Relaxed crystal structures

NiFeO2(OH)2 (Cc), relaxed in r2SCAN+U:
{"group": "Cc", "cell": {"a": 5.847, "b": 8.721, "c": 5.765, "beta": 120.42}, "sites": [["Ni", "4a", 0, 0.8699, 0], ["Fe", "4a", 0.5034, 0.8588, -0.0024], ["O", "4a", 0.1725, 0.0015, 0.3578], ["O", "4a", 0.8133, 0.7504, 0.6448], ["O", "4a", 0.687, 0.9971, 0.3599], ["O", "4a", 0.3334, 0.7543, 0.6483], ["H", "4a", 0.2365, 0.9075, 0.4761], ["H", "4a", 0.7421, 0.904, 0.4823]]}

NiFeHTeO6 (P21), relaxed in r2SCAN+U:
{"group": "P2_1", "cell": {"a": 4.519, "b": 5.071, "c": 8.666, "beta": 90.16}, "sites": [["Te", "2a", 0.742, 0, 0.7505], ["Ni", "2a", 0.7353, -0.0173, 0.107], ["Fe", "2a", 0.7561, 0.4979, 0.5616], ["O", "2a", 1.0083, 0.8502, 0.9176], ["O", "2a", 0.5011, 0.1287, 0.9162], ["O", "2a", 0.9791, 0.3095, 0.7392], ["O", "2a", 0.5317, 0.6763, 0.7406], ["O", "2a", 0.9819, 0.8315, 0.5934], ["O", "2a", 0.5168, 0.1665, 0.5896], ["H", "2a", 0.1937, 0.9622, 0.9215]]}

NiFeHTeO6 (P21), relaxed in r2SCAN+U:
{"group": "P2_1", "cell": {"a": 4.514, "b": 5.03, "c": 8.817, "beta": 88.34}, "sites": [["Te", "2a", 0.7418, 0.995, 0.7625], ["Ni", "2a", 0.7484, 0.0237, 0.0933], ["Fe", "2a", 0.7379, 0.5134, 0.5591], ["O", "2a", 0.9794, 0.8525, 0.9113], ["O", "2a", 0.5255, 0.1806, 0.9111], ["O", "2a", 1.0033, 0.328, 0.7304], ["O", "2a", 0.5105, 0.6834, 0.7322], ["O", "2a", 0.9699, 0.8513, 0.587], ["O", "2a", 0.5089, 0.1804, 0.6008], ["H", "2a", 0.1958, 0.2719, 0.6814]]}

NiMnHTeO6 (P21), relaxed in r2SCAN+U:
{"group": "P2_1", "cell": {"a": 4.487, "b": 5.203, "c": 8.475, "beta": 89.8}, "sites": [["Te", "2a", 0.7441, 0, 0.7461], ["Ni", "2a", 0.7336, 0.9786, 0.1099], ["Mn", "2a", 0.7565, 0.4992, 0.5646], ["O", "2a", 0.0076, 0.8539, 0.9179], ["O", "2a", 0.4986, 0.1201, 0.9172], ["O", "2a", 0.9698, 0.3136, 0.7371], ["O", "2a", 0.544, 0.6719, 0.7362], ["O", "2a", 0.9999, 0.8438, 0.5924], ["O", "2a", 0.5032, 0.1536, 0.5898], ["H", "2a", 0.1969, 0.9609, 0.922]]}

Ni2MnFeH2Te2O12 (P21), relaxed in r2SCAN+U:
{"group": "P2_1", "cell": {"a": 4.419, "b": 4.975, "c": 17.905, "beta": 91.5}, "sites": [["Ni", "2a", 0.743, 0.983, 0.0496], ["Ni", "2a", 0.7333, 0.5158, 0.4535], ["Fe", "2a", 0.2465, 0.9973, 0.2088], ["Mn", "2a", 0.7543, 0.4991, 0.286], ["Te", "2a", 0.2696, 0.4946, 0.1242], ["Te", "2a", 0.2536, 0.0212, 0.3721], ["O", "2a", 0.9961, 0.3468, 0.0409], ["O", "2a", 0.5057, 0.627, 0.0432], ["O", "2a", 0.0287, 0.8093, 0.1262], ["O", "2a", 0.486, 0.1677, 0.1267], ["O", "2a", 0.018, 0.3336, 0.1976], ["O", "2a", 0.5079, 0.6608, 0.2049], ["O", "2a", 0.0121, 0.852, 0.2935], ["O", "2a", 0.4779, 0.1797, 0.293], ["O", "2a", -0.0215, 0.339, 0.3688], ["O", "2a", 0.4931, 0.7053, 0.374], ["O", "2a", 0.9923, 0.8786, 0.4561], ["O", "2a", 0.4818, 0.1703, 0.455], ["H", "2a", 0.8052, 0.4623, 0.0399], ["H", "2a", 0.8041, 0.9925, 0.4563]]}

NiFeHTeO6 (P21), relaxed in r2SCAN+U:
{"group": "P2_1", "cell": {"a": 4.865, "b": 4.535, "c": 9.048, "beta": 90.09}, "sites": [["Te", "2a", 0.267, 0.495, 0.2439], ["Ni", "2a", 0.7499, 0.0179, 0.0813], ["Fe", "2a", 0.7488, 0.0262, 0.4211], ["O", "2a", 0.0884, 0.2862, 0.0934], ["O", "2a", 0.4186, 0.7329, 0.0957], ["O", "2a", -0.0853, 0.754, 0.2561], ["O", "2a", 0.5933, 0.2573, 0.257], ["O", "2a", 0.0908, 0.2896, 0.4096], ["O", "2a", 0.4163, 0.73, 0.4075], ["H", "2a", 0.7857, 0.5848, 0.2503]]}

NiFeHTeO6 (P21), relaxed in r2SCANh:
{"group": "P2_1", "cell": {"a": 4.84, "b": 4.52, "c": 9.001, "beta": 90.09}, "sites": [["Te", "2a", 0.2666, 0.495, 0.2439], ["Ni", "2a", 0.7498, 0.0181, 0.0815], ["Fe", "2a", 0.749, 0.0284, 0.4213], ["O", "2a", 0.0872, 0.2874, 0.0933], ["O", "2a", 0.4198, 0.7317, 0.0957], ["O", "2a", 0.9164, 0.7544, 0.2563], ["O", "2a", 0.5915, 0.2554, 0.2574], ["O", "2a", 0.0899, 0.2904, 0.4095], ["O", "2a", 0.4171, 0.7289, 0.4074], ["H", "2a", 0.786, 0.5871, 0.2502]]}

NiFeHTeO6 (P21), relaxed in r2SCAN+U:
{"group": "P2_1", "cell": {"a": 4.788, "b": 4.484, "c": 9.137, "beta": 89.43}, "sites": [["Te", "2a", 0.2583, 0.505, 0.2566], ["Ni", "2a", 0.7394, -0.0121, 0.0868], ["Fe", "2a", 0.7539, -0.0015, 0.4103], ["O", "2a", 0.1023, 0.2409, 0.0903], ["O", "2a", 0.3986, 0.7247, 0.0908], ["O", "2a", 0.9328, 0.7559, 0.2516], ["O", "2a", 0.5648, 0.2277, 0.2521], ["O", "2a", 0.08, 0.2839, 0.4119], ["O", "2a", 0.4234, 0.7159, 0.4148], ["H", "2a", 0.2221, 0.0578, 0.0917]]}

NiFeHTeO6 (Pc), relaxed in r2SCAN+U:
{"group": "Pn", "cell": {"a": 4.857, "b": 4.522, "c": 9.059, "beta": 90.14}, "sites": [["Te", "2a", 0.017, 0.2321, 0], ["Ni", "2a", -0.0018, 0.2482, 0.3297], ["Fe", "2a", -0.0048, 0.2425, 0.6706], ["O", "2a", 0.6629, 0.4869, 0.0003], ["O", "2a", 0.3431, 0.9934, 0.0014], ["O", "2a", 0.1686, 0.4706, 0.1538], ["O", "2a", 0.8373, 0.0181, 0.1539], ["O", "2a", 0.1627, 0.4628, 0.8407], ["O", "2a", 0.8407, 0.0244, 0.8406], ["H", "2a", 0.5352, 0.3146, -0.0022]]}

NiFeHTeO6 (P1), relaxed in r2SCAN+U:
{"group": "P1", "cell": {"a": 5.202, "b": 5.072, "c": 4.434, "alpha": 91.42, "beta": 87.13, "gamma": 120.56}, "sites": [["Ni", "1a", 0, 0, 0], ["Fe", "1a", 0.34, 0.6528, 0.5118], ["Te", "1a", 0.6914, 0.3534, 0.51], ["O", "1a", 0.386, 0.0155, 0.2467], ["O", "1a", 1.0016, 0.3422, 0.2708], ["O", "1a", 0.6742, 0.654, 0.2715], ["O", "1a", 1.0043, 0.6622, 0.7391], ["O", "1a", 0.6472, 0.017, 0.7546], ["O", "1a", 0.3594, 0.3362, 0.7363], ["H", "1a", 0.4953, 0.0177, 0.0449]]}
